Relaxed structures: I4/mmm Mn2Au(001) on Fm-3m Pd(111)

3 cells of Mn2Au(001) on 5 of Pd(111), with [1-10] along [1-21]; the film is strained by +2.1% and −1.8% in the plane and −0.2% along its normal. The learned potential PET-MAD placed the film on the substrate, for up to three pairs of terminations. DFT then relaxed up to 6 Å on each side of the interface, with the rest of the substrate held and the rest of the film rigid, and the same atoms of each slab alone.

The interface (9 Au, 18 Mn and 30 Pd atoms), relaxed in r2SCAN+rVV10:
57
Lattice="0 4.7731 0 -6.8894 -2.3866 0 0 0 38.4" pbc="T T F"
Pd -5.509 -1.591 6.954
Pd -6.887 0.795 6.954
Pd -4.131 0.795 6.954
Pd -1.375 0.795 6.954
Pd -2.753 3.182 6.954
Pd -6.888 -0.799 9.209
Pd -4.133 -0.799 9.209
Pd -5.511 1.588 9.209
Pd -2.755 1.588 9.209
Pd -1.377 3.974 9.209
Pd -5.512 0 11.437
Pd -2.756 0 11.437
Pd 0 0 11.437
Pd -4.134 2.387 11.437
Pd -1.378 2.387 11.437
Pd -5.503 -1.564 13.623
Pd -4.106 0.798 13.662
Pd -1.398 0.755 13.702
Pd -2.73 3.141 13.715
Pd -0.012 3.186 13.652
Pd -0.057 1.581 15.845
Pd -5.508 1.657 15.787
Pd -4.078 -0.795 15.87
Pd -2.728 1.531 16.102
Pd -1.4 3.91 16.079
Pd -5.535 0.085 17.851
Pd -6.859 -2.292 18.121
Pd -4.201 2.477 18.134
Pd -2.913 0.106 18.755
Pd -1.241 2.498 18.762
Mn -5.508 0.25 20.19
Mn -0.927 0.178 20.301
Mn -3.221 2.565 20.303
Mn -3.22 0.176 21.562
Mn -5.515 2.597 21.577
Mn -0.918 2.565 21.559
Au -5.514 0.2 23.009
Au -0.926 0.181 23.038
Au -3.211 2.561 23.039
Mn -3.221 0.179 24.446
Mn -5.513 2.579 24.448
Mn -0.916 2.568 24.445
Mn -5.513 0.184 25.817
Mn -0.92 0.184 25.817
Mn -3.216 2.571 25.817
Au -3.216 0.184 27.24
Au -5.513 2.571 27.24
Au -0.92 2.571 27.24
Mn -5.513 0.184 28.664
Mn -0.92 0.184 28.664
Mn -3.216 2.571 28.664
Mn -3.216 0.184 30.036
Mn -5.513 2.571 30.036
Mn -0.92 2.571 30.036
Au -5.513 0.184 31.46
Au -0.92 0.184 31.46
Au -3.216 2.571 31.46

The strained slab of I4/mmm Mn2Au(001) alone (9 Au and 18 Mn atoms), relaxed in r2SCAN+rVV10:
27
Lattice="0 4.7731 0 -6.8894 -2.3866 0 0 0 25.6" pbc="T T F"
Mn -5.512 0.185 7.184
Mn -0.919 0.185 7.184
Mn -3.215 2.572 7.184
Mn -3.215 0.186 8.517
Mn -5.512 2.572 8.517
Mn -0.919 2.572 8.517
Au -5.512 0.185 9.985
Au -0.919 0.185 9.985
Au -3.215 2.572 9.985
Mn -3.215 0.186 11.402
Mn -5.512 2.572 11.402
Mn -0.919 2.572 11.402
Mn -5.512 0.185 12.774
Mn -0.919 0.185 12.774
Mn -3.215 2.572 12.774
Au -3.215 0.186 14.198
Au -5.512 2.572 14.198
Au -0.919 2.572 14.198
Mn -5.512 0.185 15.622
Mn -0.919 0.185 15.622
Mn -3.215 2.572 15.622
Mn -3.215 0.186 16.994
Mn -5.512 2.572 16.994
Mn -0.919 2.572 16.994
Au -5.512 0.185 18.417
Au -0.919 0.185 18.417
Au -3.215 2.572 18.417
